Relaxed structures: ZnSe/ZnS on ZnS0.5Se0.5(110)

Each layer is strained to the substrate's lattice, and an alloy is one quasirandom cell.

A superlattice of the two layers (8 S, 8 Se and 16 Zn atoms), relaxed in r2SCAN:
32
Lattice="3.8954 0 0 0 5.509 0 0 0 31.2017" pbc="T T T"
Zn 0 0.06 0.996
Se 1.948 4.128 1.027
Se 0 1.367 3.052
Zn 1.948 2.796 3.062
Zn 0 0.032 5.088
Se 1.948 4.117 5.1
Se 0 1.358 7.127
Zn 1.948 2.782 7.132
Zn 0 0.027 9.161
Se 1.948 4.112 9.167
Se 0 1.363 11.193
Zn 1.948 2.787 11.205
Zn 0 0.042 13.231
Se 1.948 4.122 13.241
Se 0 1.373 15.266
Zn 1.948 2.815 15.298
S 1.948 4.135 17.217
Zn 0 5.452 17.247
S 0 1.385 19.086
Zn 1.948 2.717 19.08
S 1.948 4.143 20.942
Zn 0 5.48 20.951
S 0 1.391 22.816
Zn 1.948 2.729 22.811
S 1.948 4.145 24.679
Zn 0 5.484 24.684
Zn 1.948 2.726 26.544
S 0 1.388 26.553
S 1.948 4.139 28.409
Zn 0 5.472 28.415
Zn 1.948 2.697 30.249
S 0 1.38 30.278
